Relaxed crystal structures

K6PtSb2 (R-3m), relaxed in r2SCAN+rVV10:
{"group": "R-3m", "cell": {"a": 5.88, "c": 31.852}, "sites": [["K", "6c", 0, 0, 0.1926], ["K", "6c", 0, 0, 0.3041], ["K", "6c", 0, 0, 0.4131], ["Pt", "3a", 0, 0, 0], ["Sb", "6c", 0, 0, 0.0835]]}

Nd2SiS (Cmcm), relaxed in r2SCAN+rVV10:
{"group": "Cmcm", "cell": {"a": 4.24, "b": 22.597, "c": 3.995}, "sites": [["Nd", "4c", 0, 0.0677, 0.25], ["Nd", "4c", 0, 0.3159, 0.25], ["Si", "4c", 0, 0.4639, 0.25], ["S", "4c", 0, 0.1913, 0.25]]}

Nd2SiS (I41/amd), relaxed in r2SCAN+rVV10:
{"group": "I4_1/amd", "origin": 1, "cell": {"a": 5.891, "c": 11.864}, "sites": [["Si", "4a", 0, 0, 0], ["S", "4b", 0, 0, 0.5], ["Nd", "8e", 0, 0, 0.2513]]}

Pr2C2I (C2/c), relaxed in r2SCAN+rVV10:
{"group": "C2/c", "cell": {"a": 15.691, "b": 4.326, "c": 6.922, "beta": 100.13}, "sites": [["Pr", "8f", 0.1605, 0.1979, 0.1543], ["C", "8f", 0.2255, 0.3664, 0.5259], ["I", "4e", 0, 0.7159, 0.25]]}
